Relaxed point defects in CuAlZn2Te4 (I-42m)

Each is one defect in a periodic cell, named by the atoms that it adds and removes. Nearby atoms may have rearranged, and its site needn't be the most stable one. Unless it was free, the lattice is the bulk crystal's, which may come from another functional.

One interstitial H atom (Al6Cu6HTe24Zn12, charge +1), loosely relaxed in r2SCAN:
49
Lattice="3.0388 -9.1165 -6.0587 3.0388 9.1165 -6.0587 9.1165 -3.0388 6.0587" pbc="T T T"
Zn 6.087 -3.059 -9.093
Zn 9.213 -0.102 -8.984
Zn 5.975 3.145 -8.987
Te 4.521 -4.521 -7.548
Te 7.601 -1.558 -7.533
Te 4.525 1.532 -7.529
Al 6.181 -5.976 -6.149
Cu 3.046 -3.014 -6.058
Cu 9.127 -3.031 -6.06
Al 6.086 0.009 -6.046
Al 12.144 0 -6.024
Cu 9.115 3.036 -6.049
Al 6.067 6.07 -6.027
H 3.741 -8.357 -5.455
Te 4.541 -1.537 -4.577
Te 10.603 -1.539 -4.568
Te 7.628 1.544 -4.572
Te 4.53 4.522 -4.572
Te 13.64 -4.572 -4.527
Te 7.645 -4.506 -4.549
Te 4.745 -7.401 -4.37
Zn 3.053 0.026 -3.064
Zn 9.137 -6.086 -3.031
Zn 6.073 -3.015 -3.018
Zn 12.121 -3.017 -3.01
Zn 9.11 0.002 -3.021
Zn 6.094 3.041 -3.035
Zn 12.136 3.031 -3.041
Zn 9.104 6.056 -3.042
Te 10.628 -10.616 -1.518
Te 7.593 -7.563 -1.461
Te 4.587 -4.558 -1.457
Te 10.653 -4.578 -1.479
Te 1.533 -1.515 -1.519
Te 7.575 -1.49 -1.479
Te 4.599 1.491 -1.497
Te 10.66 1.494 -1.486
Te 7.571 4.583 -1.482
Cu 11.85 5.785 -0.276
Al 9.108 -3.04 -0.002
Cu 6.084 0 0.001
Cu 12.152 0.004 -0.002
Al 9.097 3.017 -0.017
Te 10.661 -7.55 1.471
Te 7.57 -4.581 1.482
Te 4.591 -1.496 1.476
Te 10.658 -1.496 1.469
Te 7.569 1.487 1.48
Zn 9.141 0.005 2.998

One interstitial H atom (Al6Cu6HTe24Zn12, charge -1), loosely relaxed in r2SCAN:
49
Lattice="3.0388 -9.1165 -6.0587 3.0388 9.1165 -6.0587 9.1165 -3.0388 6.0587" pbc="T T T"
Zn 6.157 -3.03 -8.967
Te 4.576 -4.535 -7.507
Te 7.677 -1.472 -7.48
Te 4.58 1.596 -7.471
Al 6.084 -6.075 -5.985
Cu 3.085 -3.016 -6.044
Cu 9.091 -2.998 -5.978
Al 6.104 0.03 -6.013
Cu 3.063 3.03 -5.969
Te 4.525 -7.649 -4.613
Te 7.634 -4.527 -4.518
Te 4.56 -1.519 -4.539
Te 10.644 -1.535 -4.535
Te 7.645 1.569 -4.529
Te 4.548 4.577 -4.536
Te 13.718 -4.494 -4.306
Zn 9.224 -6.121 -3.081
Zn 6.093 -9.043 -3.048
Zn 3.11 -6.101 -3.048
Zn 6.099 -3.028 -2.982
Zn 3.047 0.028 -2.991
Zn 9.124 -0.009 -3.001
Zn 12.186 2.954 -3.042
Zn 6.071 3.055 -2.996
Zn 9.042 6.132 -3.038
Zn 12.137 -2.971 -2.893
Te 10.631 -10.595 -1.536
Te 7.619 -7.545 -1.486
Te 4.595 -4.579 -1.454
Te 1.525 -1.547 -1.507
Te 10.725 1.411 -1.483
Te 7.478 4.674 -1.49
Te 10.651 -4.566 -1.428
Te 7.582 -1.477 -1.436
Te 4.591 1.522 -1.448
H 10.473 4.406 -1.372
Cu 11.453 5.409 -0.548
Al 9.543 3.484 -0.338
Al 9.126 -9.112 0.005
Cu 6.117 -6.072 0.018
Al 3.058 -3.019 0.021
Al 9.103 -3.043 0.049
Cu 6.171 0.114 0.063
Te 4.592 -1.42 1.443
Te 7.742 1.676 1.359
Te 10.712 -7.594 1.462
Te 7.571 -4.577 1.537
Te 10.648 -1.492 1.532
Zn 9.077 0.117 2.974

One interstitial H atom (Al6Cu6HTe24Zn12, atomic moments summing to 0.5 μB), loosely relaxed in r2SCAN:
49
Lattice="3.0388 -9.1165 -6.0587 3.0388 9.1165 -6.0587 9.1165 -3.0388 6.0587" pbc="T T T"
Zn 6.065 -3.054 -9.097
Zn 9.204 -0.041 -8.991
Zn 6.039 3.121 -8.993
Te 7.605 -1.547 -7.551
Te 4.538 -4.539 -7.534
Te 4.533 1.532 -7.539
Al 6.171 -5.984 -6.052
Cu 3.061 -3.019 -6.06
Cu 9.169 -2.991 -6.089
Al 6.085 0.003 -6.056
Cu 9.114 3.037 -6.051
Al 6.033 6.1 -6.045
H 3.631 -8.417 -5.489
Te 13.632 -4.591 -4.565
Te 7.711 -4.448 -4.574
Te 4.544 -1.534 -4.567
Te 10.632 -1.524 -4.57
Te 7.621 1.543 -4.572
Te 4.523 4.527 -4.577
Te 4.859 -7.302 -4.246
Zn 9.117 -6.078 -3.028
Zn 6.083 -3.045 -3.026
Zn 12.144 -3.038 -3.028
Zn 3.028 0.007 -3.033
Zn 9.111 -0.005 -3.026
Zn 6.07 3.033 -3.029
Te 10.592 -10.662 -1.559
Te 10.662 -4.577 -1.477
Te 1.482 -1.541 -1.546
Te 7.572 -1.493 -1.48
Te 4.573 1.504 -1.481
Te 10.651 1.49 -1.492
Te 7.573 4.575 -1.502
Te 7.624 -7.57 -1.422
Te 4.577 -4.532 -1.423
Cu 11.88 5.825 -0.245
Al 9.156 -9.131 0.021
Al 9.112 -3.04 -0.003
Cu 6.066 -0.002 -0.005
Cu 12.149 -0.003 -0.006
Al 9.08 3.005 -0.008
Te 10.701 -7.581 1.47
Te 7.571 -4.582 1.474
Te 4.543 -1.477 1.463
Te 10.656 -1.498 1.479
Te 7.549 1.47 1.49
Zn 9.11 -6.116 2.982
Zn 6.031 -3.046 2.968
Zn 9.121 -0.012 3.027
